Relaxed point defects in Ca2HfY2Si3O13 (P-1)

Each is one defect in a periodic cell, named by the atoms that it adds and removes. Nearby atoms may have rearranged, and its site needn't be the most stable one. Unless it was free, the lattice is the bulk crystal's, which may come from another functional.

Si in place of one O atom (Ca12Hf6O77Si19Y12, charge -3, atomic moments summing to 0.7 μB), loosely relaxed in r2SCAN+rVV10:
126
Lattice="-4.6835 6.5733 -7.9441 -4.4098 6.9008 7.9448 9.2774 6.7374 0.0008" pbc="T T T"
Hf -2.432 8.203 -7.928
O -2.931 9.447 -6.184
O -2.585 7.04 -6.012
O 1.718 11.779 -5.785
O 4.029 12.998 -5.309
Ca 0.148 10.026 -5.189
O 3.901 10.44 -5.184
Si -2.717 8.335 -4.999
Si 3.052 11.791 -4.847
O 1.922 15.096 -4.77
O 1.697 8.254 -4.645
O -4.063 8.301 -4.137
O -1.364 8.477 -4.145
O -3.259 11.477 -3.869
O -3.278 4.819 -3.792
O -0.573 5.018 -3.822
O -0.566 11.705 -3.82
O 2.855 11.814 -3.242
Si 1.663 15.021 -3.156
Si -1.912 4.972 -2.957
Si 1.545 8.282 -3.032
Si -1.928 11.705 -2.991
O 0.685 13.743 -3.035
O 0.795 16.353 -2.787
O 0.718 9.63 -2.667
Ca -4.761 10.042 -2.712
Ca 4.471 10.035 -2.729
Ca -4.508 13.406 -2.661
O 0.59 7.05 -2.616
Ca 4.677 13.411 -2.561
O 3.001 15.024 -2.254
O 2.929 8.268 -2.169
O -2.221 13.084 -2.161
Y -1.147 15.089 -2.083
Y -1.143 1.647 -1.887
Y 0.917 4.945 -1.884
O -2.071 6.264 -1.949
Y 1.092 18.402 -1.885
O -1.675 3.868 -1.771
Y -1.13 8.414 -1.819
O -1.775 10.631 -1.784
Y 0.981 11.785 -1.809
O -3.554 8.525 -1.455
O 5.741 8.514 -1.509
O -3.483 15.275 -1.44
O -4.22 11.753 -0.921
O 4.96 5.039 -0.836
O 5.164 11.528 -0.841
O -6.525 10.42 -0.7
O 2.746 10.438 -0.682
O 2.606 3.696 -0.638
O 3.153 13.063 -0.637
O 2.555 6.254 -0.498
O -6.623 12.977 -0.502
O 0.276 1.644 -0.122
Si 3.505 4.972 -0.106
O 0.374 8.239 -0.121
Si 3.711 11.638 -0.103
Si -5.627 11.693 -0.139
Hf -1.937 12.006 -0.081
Si 0.178 13.935 -0.067
Hf -2.17 5.122 -0.029
Hf 2.317 8.373 0
Hf 2.486 14.995 -0.007
Hf -2.079 18.558 0.002
O -0.2 5.07 0.095
Si -3.375 8.507 0.14
Si 5.851 8.499 0.09
O -0.111 18.546 0.095
Si -3.422 15.261 0.155
O -0.144 11.113 0.285
O -2.37 7.23 0.448
O 6.78 7.205 0.511
O 6.755 9.766 0.638
O -2.512 9.773 0.697
O -2.828 13.864 0.714
O -2.517 16.521 0.721
O 4.396 8.45 0.81
O -4.775 8.425 0.949
O -4.897 15.359 0.861
O 3.627 4.952 1.488
O 3.723 11.623 1.491
O -5.527 11.672 1.461
O 1.799 9.624 1.697
O 1.969 16.316 1.707
Y 1.224 5.125 1.84
Y -0.779 8.691 1.811
Y 1.352 18.536 1.849
Y -0.858 1.813 1.885
O 2.205 7.217 1.915
Y 1.201 11.913 1.865
Y -0.873 15.219 2.042
O -2.803 5.251 2.106
O 2.463 13.862 2.118
O -2.753 11.904 2.333
Ca -4.433 13.516 2.547
O -0.485 6.489 2.632
Ca 4.702 6.804 2.645
O -0.647 3.905 2.711
Ca -4.245 10.176 2.686
Ca 5.008 10.204 2.705
Ca 4.736 13.538 2.688
Si 2.056 8.534 2.876
Si 2.146 15.243 2.924
Si -1.468 5.267 3.047
O -0.574 10.584 2.97
O -0.48 13.175 2.954
O -2.606 8.369 3.241
Si -1.452 11.915 3.258
O 3.462 8.724 3.62
O 0.787 8.496 3.833
O 0.789 15.245 3.783
O 3.464 15.502 3.825
O 1.535 11.738 4.191
O 4.247 11.874 4.184
O -1.71 5.288 4.654
Si -2.835 8.43 4.841
O -1.617 11.961 4.875
Si 2.891 11.861 5.028
O -3.676 9.78 5.173
O -3.834 7.213 5.255
Ca 0.019 10.202 5.257
Ca 0.257 13.575 5.278
O -1.525 8.427 5.812
O 2.789 13.155 6.035
O 2.994 10.727 6.203

Si in place of one Ca atom (Ca11Hf6O78Si19Y12, charge +2), loosely relaxed in r2SCAN+rVV10:
126
Lattice="-4.6835 6.5733 -7.9441 -4.4098 6.9008 7.9448 9.2774 6.7374 0.0008" pbc="T T T"
Hf -2.434 8.167 -7.865
Y -5.527 8.358 -6.057
O -3.062 9.392 -6.084
O 1.697 11.865 -6.01
O -2.527 7.02 -5.866
O 3.841 10.444 -5.347
O 4.028 12.999 -5.308
Ca -0.011 13.34 -5.278
Ca -0.101 6.616 -5.243
Ca 0.272 10.053 -5.169
Si 2.985 11.792 -4.998
Si -2.688 8.325 -4.903
O 1.877 14.867 -4.764
O 1.755 8.197 -4.605
O -1.339 8.661 -4.119
O 6.071 11.185 -3.985
O -4.054 8.212 -3.948
O -3.207 11.682 -3.784
O -0.488 11.721 -3.721
O -0.646 5.039 -3.593
O 2.523 11.632 -3.478
Si 1.852 14.91 -3.145
Si -2.146 5.106 -3.003
Si 1.567 8.235 -2.994
Ca 4.374 10.097 -2.879
Si -1.86 11.715 -2.909
O -2.597 6.683 -2.706
O 1.119 16.306 -2.717
O 0.721 9.576 -2.616
Ca -4.71 10.207 -2.623
O 0.829 13.794 -2.575
O 0.554 7.046 -2.531
Si -4.257 7.281 -2.511
O 3.34 14.774 -2.384
O 2.925 8.227 -2.095
Y 1.028 11.681 -1.887
O -1.931 12.995 -1.881
Y -0.943 15.082 -1.851
Y 1.092 18.376 -1.879
Y 0.902 4.923 -1.802
Y 8.096 8.245 -1.811
Y -1.073 8.435 -1.79
O -1.898 10.539 -1.775
O 4.534 12.581 -1.831
O -2.158 4.386 -1.541
O 5.759 8.644 -1.54
O -3.45 15.251 -1.5
O -3.686 8.458 -1.427
O 4.916 5.046 -0.839
O 2.991 10.552 -0.828
O -4.216 11.858 -0.822
O 2.616 3.654 -0.585
O -6.388 10.323 -0.645
Si 3.72 11.986 -0.504
O 2.491 6.217 -0.44
O -6.729 12.889 -0.381
O 2.449 12.98 -0.255
O 0.298 1.577 -0.094
Si 3.488 4.956 -0.056
Si -5.64 11.69 -0.05
Hf 2.408 8.4 0.016
O 0.435 8.527 0.007
Hf -2.185 11.85 0.012
O 0.404 15.114 -0.021
O -0.116 18.526 0.017
Si 5.874 8.491 0.051
O -0.222 11.768 0.081
Si -3.362 15.217 0.096
O -0.263 5.05 0.231
Si -3.412 8.439 0.19
Hf 2.348 15.104 0.168
Hf -2.241 5.047 0.347
O 6.949 7.277 0.317
O -2.352 7.187 0.372
O -2.401 13.95 0.54
O -2.524 9.725 0.613
O -2.505 16.509 0.649
O 4.803 11.877 0.673
O 4.451 8.328 0.805
O 6.701 9.751 0.765
O -4.806 15.134 0.857
O -4.817 8.339 0.954
O 3.592 4.919 1.549
O -5.515 11.665 1.541
O 2.283 9.839 1.782
Y 1.177 11.895 1.82
O 2.015 16.325 1.785
Y 1.318 18.572 1.819
Y 1.246 5.14 1.896
O 2.189 7.338 1.903
Y -0.817 8.526 1.936
Y -0.865 15.247 1.904
O 2.262 13.903 2.054
O -2.827 11.898 2.16
O -2.781 5.229 2.447
Ca 4.957 10.133 2.595
O -0.609 10.594 2.712
O -0.52 13.142 2.672
O -0.475 6.452 2.757
Ca 4.766 13.548 2.759
O -0.632 3.85 2.94
Si 2.162 8.636 2.919
Ca -4.413 10.202 2.89
Si 2.067 15.241 3.016
Si -1.493 11.91 3.093
Si -1.411 5.234 3.287
O -2.674 8.435 3.294
O 0.775 8.626 3.718
O 3.504 8.598 3.816
O 0.657 15.212 3.758
O 4.103 11.768 3.949
O 3.404 15.36 3.893
O 1.418 11.704 4.146
O -1.713 11.934 4.703
O -1.547 5.356 4.892
Si -2.894 8.407 4.911
Si 2.827 11.785 4.915
O -3.872 7.132 5.217
Ca -0.043 10.205 5.249
Ca 0.277 6.94 5.264
O -3.795 9.723 5.29
Ca 0.232 13.573 5.282
O -1.572 8.382 5.864
O 2.731 13.099 5.908
O 3.059 10.687 6.106
Hf 2.605 11.982 7.843

Si in place of one Ca atom (Ca11Hf6O78Si19Y12, charge +1, atomic moments summing to 0.7 μB), loosely relaxed in r2SCAN+rVV10:
126
Lattice="-4.6835 6.5733 -7.9441 -4.4098 6.9008 7.9448 9.2774 6.7374 0.0008" pbc="T T T"
Hf -2.441 8.171 -7.863
O -3.063 9.396 -6.066
O 1.693 11.862 -6.009
O -2.551 7.023 -5.886
O 3.842 10.451 -5.342
O 4.02 13.006 -5.298
Ca -0.013 13.345 -5.26
Ca -0.109 6.63 -5.234
Ca 0.256 10.053 -5.179
Si 2.979 11.795 -4.995
Si -2.694 8.311 -4.899
O 1.872 14.868 -4.753
O 1.762 8.235 -4.624
O -1.337 8.619 -4.116
O 6.091 11.127 -3.978
O -4.036 8.19 -3.916
O -3.21 11.657 -3.774
O -0.498 11.706 -3.72
O -0.623 5.042 -3.644
O 2.505 11.621 -3.481
Si 1.856 14.903 -3.133
Si -2.103 5.018 -2.988
Si 1.566 8.256 -3.013
Ca 4.363 10.092 -2.875
Si -1.866 11.686 -2.898
O -2.605 6.595 -2.719
O 1.126 16.295 -2.689
O 0.571 7.045 -2.581
O 0.701 9.573 -2.614
Ca -4.713 10.182 -2.611
O 0.82 13.783 -2.587
Si -4.228 7.228 -2.499
O 3.348 14.75 -2.369
O 2.918 8.244 -2.109
Y 1.017 11.673 -1.882
O -1.93 12.979 -1.882
Y -0.948 15.081 -1.86
Y 1.087 18.393 -1.893
Y 0.897 4.937 -1.829
Y 8.07 8.35 -1.827
Y -1.066 8.367 -1.783
O -1.906 10.51 -1.764
O 4.518 12.538 -1.831
O -1.951 4.143 -1.612
O 5.698 8.597 -1.54
O -3.444 15.25 -1.507
O -3.653 8.387 -1.404
O 4.923 5.035 -0.84
O 2.976 10.545 -0.817
O -4.225 11.876 -0.824
O 2.611 3.666 -0.579
O -6.385 10.324 -0.647
O 2.527 6.242 -0.462
Si 3.709 11.98 -0.484
O -6.74 12.897 -0.384
O 2.428 12.976 -0.269
O 0.29 1.619 -0.094
Si 3.492 4.966 -0.06
Si -5.65 11.699 -0.057
Hf 2.41 8.402 0.01
O 0.434 8.526 0
Hf -2.198 11.854 0.013
O 0.391 15.105 -0.034
O -0.112 18.52 0.025
Si 5.846 8.472 0.051
O -0.232 11.767 0.08
Hf 2.342 15.1 0.148
Si -3.359 15.224 0.09
O -0.183 5.18 0.169
Si -3.412 8.461 0.228
Hf -2.166 5.069 0.311
O 6.934 7.268 0.322
O -2.396 13.96 0.531
O -2.329 7.285 0.553
O -2.593 9.8 0.636
O -2.5 16.515 0.641
O 6.67 9.732 0.734
O 4.751 11.898 0.722
O 4.429 8.306 0.819
O -4.846 8.372 0.945
O -4.804 15.146 0.851
O 3.585 4.932 1.546
O -5.523 11.667 1.535
O 2.273 9.84 1.783
Y 1.181 11.9 1.809
O 1.984 16.319 1.767
Y 1.316 18.573 1.839
Y -0.884 1.801 1.881
Y 1.23 5.143 1.905
O 2.172 7.337 1.905
Y -0.831 8.518 1.942
Y -0.859 15.256 1.896
O 2.265 13.911 2.045
O -2.821 11.934 2.171
O -2.802 5.248 2.475
Ca 4.964 10.161 2.554
Ca -4.489 6.811 2.726
O -0.608 10.604 2.705
O -0.51 13.153 2.658
O -0.47 6.44 2.781
Si 2.156 8.636 2.918
Ca -4.376 10.208 2.863
O -0.637 3.829 2.966
Si 2.068 15.248 3.008
Si -1.481 11.925 3.093
Si -1.425 5.219 3.288
O -2.659 8.449 3.31
O 0.774 8.628 3.725
O 3.501 8.605 3.812
O 0.659 15.209 3.755
O 3.413 15.379 3.87
O 4.119 11.783 3.966
O 1.43 11.719 4.14
O -1.68 11.95 4.705
O -1.554 5.346 4.9
Si -2.894 8.415 4.921
Si 2.834 11.811 4.918
O -3.883 7.159 5.239
Ca -0.039 10.213 5.247
Ca 0.266 6.926 5.254
O -3.776 9.744 5.281
Ca 0.227 13.577 5.292
O -1.569 8.392 5.874
O 2.741 13.122 5.912
O 3.062 10.701 6.104
Hf 2.608 12.002 7.837

Si in place of one Y atom (Ca12Hf6O78Si19Y11, charge +1), loosely relaxed in r2SCAN+rVV10:
126
Lattice="-4.6835 6.5733 -7.9441 -4.4098 6.9008 7.9448 9.2774 6.7374 0.0008" pbc="T T T"
Hf -2.442 8.24 -7.772
O -2.476 9.557 -6.057
O -2.443 7.077 -5.914
O 1.719 11.865 -5.805
Si -5.322 8.347 -5.551
Ca 0.158 10.026 -5.283
O 3.938 10.593 -5.279
O 4.02 13.229 -5.328
Ca -0.045 6.604 -5.229
Si -2.596 8.384 -4.957
Si 3.07 11.925 -4.914
O 2.407 15.041 -4.765
O 1.802 8.299 -4.707
O -4.093 8.384 -4.287
O -1.344 8.439 -3.988
O -3.253 4.938 -3.838
O -3.233 11.554 -3.82
O -0.52 11.666 -3.791
O -0.528 4.886 -3.74
O 2.92 11.915 -3.293
Si 1.856 15.024 -3.188
Si 1.609 8.299 -3.089
Si -1.879 11.658 -2.951
O 0.817 13.798 -2.96
O 0.917 16.322 -2.967
Si -1.917 4.937 -2.934
O 0.641 7.055 -2.702
O 0.771 9.634 -2.686
Ca 4.48 10.078 -2.747
Ca -4.486 6.68 -2.645
Ca -4.67 10.083 -2.556
O 2.947 8.267 -2.168
O 3.073 15.01 -2.117
Y 1.056 11.736 -1.954
O -1.94 12.979 -1.969
Y -0.973 15.084 -1.97
Y 0.948 4.974 -1.862
O -1.983 6.221 -1.907
Y 1.055 18.336 -1.893
O -1.93 3.781 -1.782
Y -1.061 8.348 -1.768
Y 7.992 8.314 -1.774
O -1.85 10.542 -1.758
O -3.38 15.253 -1.575
O -3.493 8.443 -1.484
O 5.612 8.488 -1.535
O 4.92 4.979 -0.97
O -4.236 11.883 -0.862
O 4.991 11.898 -0.887
O -6.464 10.439 -0.666
O 2.748 10.446 -0.707
O 2.578 3.693 -0.563
O 2.518 6.236 -0.545
O 2.528 12.993 -0.508
O -6.753 12.969 -0.369
O 0.424 15.181 -0.178
Si 3.522 4.99 -0.146
Hf 6.981 5.146 -0.058
Si -5.66 11.763 -0.077
Si 3.562 11.76 -0.131
Hf -2.243 5.023 -0.015
O 0.335 8.352 -0.022
Hf 2.319 8.373 -0.015
O -0.177 11.837 0.024
Hf -2.136 11.856 -0.039
Hf 2.383 15.12 0.031
Si -3.333 15.229 0.025
O -0.263 5.043 0.079
Si -3.405 8.454 0.115
Si 5.739 8.468 0.071
O -0.146 18.604 0.072
O 6.715 7.195 0.373
O -2.335 13.996 0.475
O -2.462 7.189 0.58
O 6.421 9.846 0.611
O -2.561 9.756 0.675
O -4.814 15.085 0.72
O -2.568 16.553 0.657
O 4.308 8.334 0.843
O 0.089 1.738 0.865
O -4.852 8.411 0.856
O 3.721 5.047 1.434
O -5.493 11.71 1.51
O 3.696 11.754 1.463
O 1.97 9.66 1.718
Y 1.244 5.082 1.783
Y -7.922 11.923 1.798
Y 1.263 11.852 1.811
O 2.01 16.417 1.754
O 2.121 7.201 1.9
Y -0.9 8.441 1.931
O 2.194 13.988 1.923
Y -0.796 15.315 1.856
O -2.771 11.947 2.105
O -2.809 5.132 2.169
O -0.635 3.638 2.617
Ca 4.62 6.767 2.638
Ca 4.882 10.177 2.609
Ca 4.77 13.518 2.638
O -0.495 6.274 2.672
Ca -4.311 10.148 2.684
O -0.588 10.582 2.666
O -0.468 13.17 2.671
Si 2.025 8.515 2.877
Si 2.093 15.284 2.934
Si -1.439 11.917 3.044
Si -1.462 5.021 3.061
O -2.719 8.42 3.445
O 0.657 8.483 3.713
O 3.383 8.61 3.739
O 0.703 15.291 3.729
O 3.429 15.352 3.846
O 1.553 11.652 4.094
O 4.268 11.9 4.133
O -1.642 5.095 4.677
O -1.665 11.894 4.655
Si 2.898 11.828 4.96
Si -2.902 8.403 5.067
Ca 0.191 6.838 5.211
Ca -0.008 10.175 5.177
Ca 0.24 13.574 5.212
O -3.871 7.18 5.533
O -3.775 9.676 5.6
O -1.518 8.39 5.931
O 2.682 13.129 5.936
O 3.128 10.727 6.155

Y in place of one Hf atom (Ca24Hf11O156Si36Y25, charge -1), relaxed in r2SCAN+rVV10:
252
Lattice="13.6872 -0.1633 -7.944 -0.2737 -0.3275 -15.8889 4.5938 13.3108 -7.9433" pbc="T T T"
O 17.435 12.511 -29.084
Si 16.451 11.289 -28.678
O 12.905 11.208 -27.61
O 16.249 11.334 -27.064
Si 15.026 7.767 -26.918
Si 11.549 11.18 -26.765
O 14.177 9.114 -26.583
O 14.033 6.55 -26.505
O 11.416 12.488 -25.776
Y 14.395 4.455 -25.713
Y 12.319 7.856 -25.677
Y 14.425 11.181 -25.707
O 11.686 10.067 -25.575
O 9.224 11.309 -24.679
O 16.166 9.922 -24.503
O 6.72 12.324 -24.323
O 15.97 12.465 -24.303
O 13.489 1.181 -23.871
O 13.773 7.924 -23.926
Si 7.786 11.152 -23.927
Si 16.991 11.229 -23.921
Hf 11.269 11.364 -23.852
Hf 11.208 4.615 -23.848
Hf 15.743 7.886 -23.807
O 13.176 4.612 -23.735
Si 10.02 7.997 -23.732
O 13.238 11.326 -23.729
O 11.053 6.766 -23.357
O 10.733 2.578 -23.135
O 10.84 9.31 -23.149
O 8.588 7.869 -22.973
O 7.841 4.468 -22.334
O 7.913 11.161 -22.333
O 17.114 11.206 -22.327
O 6.103 9.152 -22.097
O 15.337 9.17 -22.075
Y 14.623 4.615 -21.962
Y 5.478 11.386 -21.969
Y 14.689 11.373 -21.973
Y 12.495 1.305 -21.932
O 6.376 6.732 -21.885
O 15.569 6.744 -21.89
Y 12.578 8.045 -21.949
O 10.585 4.766 -21.688
O 10.653 11.504 -21.697
Ca 18.122 13.035 -21.15
Ca 9.079 2.94 -21.113
O 12.741 3.392 -21.076
O 12.911 5.96 -21.143
Ca 8.852 6.299 -21.145
Ca 9.155 9.677 -21.102
O 3.608 10.103 -21.066
O 12.818 10.123 -21.086
O 12.982 12.69 -21.143
Ca 8.873 13.037 -21.133
Si 6.244 8.046 -20.904
Si 15.456 8.046 -20.895
Si 11.977 11.477 -20.75
Si 11.911 4.746 -20.743
O 10.656 1.143 -20.559
O 10.76 7.889 -20.575
O 4.89 8.02 -20.057
O 14.099 8.036 -20.051
O 14.01 1.289 -20.023
O 7.545 1.407 -20.036
O 7.597 8.16 -20.039
O 5.661 4.522 -19.684
O 14.86 4.525 -19.661
O 8.374 4.625 -19.663
O 5.718 11.215 -19.664
O 14.942 11.253 -19.673
O 8.433 11.354 -19.648
O 2.508 4.809 -19.157
O 11.707 4.781 -19.13
O 11.773 11.507 -19.138
Si 10.556 7.924 -18.964
Si 10.472 1.184 -18.948
Si 7.016 4.618 -18.821
Si 7.073 11.339 -18.81
Si 16.294 11.352 -18.802
O 9.639 2.539 -18.606
Ca 4.114 2.977 -18.6
Ca 13.325 2.977 -18.605
Ca 4.397 6.366 -18.572
Ca 13.614 6.359 -18.57
O 9.558 6.709 -18.563
O 9.714 9.273 -18.624
Ca 4.182 9.711 -18.606
Ca 13.399 9.72 -18.603
Ca 4.454 13.089 -18.569
O 9.484 -0.035 -18.532
O 11.809 1.168 -18.016
O 2.671 7.931 -18.043
O 11.884 7.908 -18.022
Y 9.894 4.617 -17.766
O 6.915 5.924 -17.829
Y 9.955 11.352 -17.767
O 6.952 12.649 -17.822
O 16.17 12.653 -17.802
Y 7.77 1.283 -17.72
Y 7.846 8.022 -17.737
O 7.128 3.498 -17.638
O 7.206 10.228 -17.619
O 16.405 10.224 -17.628
O 5.421 8.186 -17.379
O 14.629 8.182 -17.382
O 5.339 1.448 -17.347
O 13.945 11.48 -16.752
O 4.715 4.828 -16.719
O 13.894 4.771 -16.733
O 4.741 11.499 -16.729
O 11.635 3.351 -16.562
O 2.45 3.454 -16.645
O 11.683 10.077 -16.561
O 11.437 5.898 -16.366
O 2.254 5.967 -16.376
O 11.493 12.625 -16.364
O 9.246 1.336 -15.978
Si 3.26 4.717 -15.998
Si 12.457 4.66 -15.981
O 9.302 8.067 -15.98
Si 12.514 11.385 -15.987
Y 1.974 1.293 -15.914
Hf 11.21 1.297 -15.866
Hf 6.744 4.787 -15.905
Hf 11.269 8.033 -15.863
Hf 6.794 11.525 -15.904
Hf 15.997 11.524 -15.891
Si 5.513 1.431 -15.754
O 8.715 4.764 -15.791
Si 5.546 8.168 -15.785
Si 14.758 8.163 -15.789
O 8.764 11.499 -15.787
O 6.566 0.196 -15.43
O 6.572 6.933 -15.403
O 15.784 6.929 -15.409
O 6.373 2.743 -15.223
O 6.372 9.477 -15.206
O 15.577 9.472 -15.206
O 13.257 1.319 -15.038
O 4.111 8.066 -15.026
O 13.321 8.05 -15.033
O 4.136 1.336 -14.924
O 12.579 4.642 -14.387
O 3.364 4.659 -14.403
O 12.648 11.369 -14.394
O 10.804 2.592 -14.139
O 10.872 9.326 -14.139
Y 8.057 1.473 -13.998
O 1.569 2.623 -14.047
Y 10.156 4.797 -14.031
Y 8.101 8.2 -14.005
Y 10.22 11.536 -14.033
O 11.042 0.166 -13.947
O 11.102 6.902 -13.948
O 1.85 0.108 -13.81
O 15.334 4.918 -13.755
O 6.117 4.905 -13.747
O 6.18 11.647 -13.748
O 15.392 11.616 -13.719
Ca 4.565 3.088 -13.181
Ca 13.812 3.107 -13.173
O 8.439 6.11 -13.206
Ca 4.38 6.458 -13.201
Ca 13.604 6.462 -13.195
Ca 4.664 9.842 -13.157
Ca 13.876 9.838 -13.164
O 8.355 10.277 -13.161
O 8.501 12.847 -13.195
Ca 13.68 13.199 -13.222
O 8.3 3.547 -13.139
Si 10.933 1.474 -12.954
Si 10.986 8.207 -12.954
Si 1.694 1.467 -12.913
Si 7.445 4.89 -12.805
Si 7.508 11.621 -12.806
O 6.235 1.323 -12.625
O 6.276 8.047 -12.643
O 15.496 8.048 -12.642
O 9.58 1.458 -12.104
O 12.292 1.578 -12.105
O 9.627 8.188 -12.115
O 3.123 8.312 -12.088
O 12.338 8.307 -12.089
O 3.046 1.6 -12.037
O 10.413 4.67 -11.735
O 3.887 4.784 -11.72
O 13.123 4.788 -11.709
O 10.47 11.385 -11.739
O 3.961 11.532 -11.705
O 7.246 4.923 -11.192
O 7.304 11.631 -11.196
Si 6.02 1.352 -11.017
Si 6.08 8.07 -11.029
Si 2.536 4.775 -10.87
Si 11.765 4.775 -10.867
O 5.181 2.7 -10.665
O 14.429 2.696 -10.676
Ca 8.87 3.14 -10.656
O 5.244 9.423 -10.68
Ca 8.917 9.862 -10.658
Ca 9.088 -0.215 -10.621
O 5.025 0.134 -10.61
Ca 9.154 6.513 -10.629
O 5.076 6.858 -10.632
Ca 9.22 13.25 -10.631
O 7.35 1.329 -10.075
O 7.413 8.026 -10.102
O 2.43 6.082 -9.875
O 11.637 6.084 -9.881
Y 3.305 1.448 -9.779
Y 12.535 1.454 -9.776
Y 5.424 4.772 -9.827
Y 3.373 8.186 -9.791
Y 5.491 11.502 -9.812
O 2.66 3.66 -9.683
O 11.872 3.66 -9.679
O 0.879 1.611 -9.436
O 10.093 1.609 -9.427
O 10.166 8.347 -9.437
O 9.421 4.932 -8.797
O 7.162 3.505 -8.621
O 7.287 10.145 -8.632
O 6.956 6.041 -8.416
O 4.759 1.492 -8.017
Si 7.988 4.811 -8.039
Hf 2.262 4.95 -7.965
O 4.833 8.209 -8.044
Hf 6.729 1.461 -7.922
Hf 6.805 8.172 -7.922
Si 1.009 1.592 -7.843
Si 10.197 1.589 -7.831
O 4.231 4.909 -7.849
O 4.272 11.627 -7.827
O 2.032 0.353 -7.469
O 11.141 0.312 -7.406
O 1.833 2.904 -7.27
O 8.75 1.504 -7.09
O 6.34 2.755 -6.195
Y 5.691 4.96 -6.095
Y 3.638 8.378 -6.067
O 6.576 0.324 -6.004
Y 3.563 1.628 -6.046
O 3.979 6.28 -5.296
O 3.812 3.71 -5.199
Si 6.467 1.634 -5.013
Si 2.98 5.072 -4.875
O 1.673 1.466 -4.755
O 5.115 1.621 -4.17
Si 1.56 1.505 -3.131
O 0.581 0.298 -2.652
O 2.952 1.477 -2.323
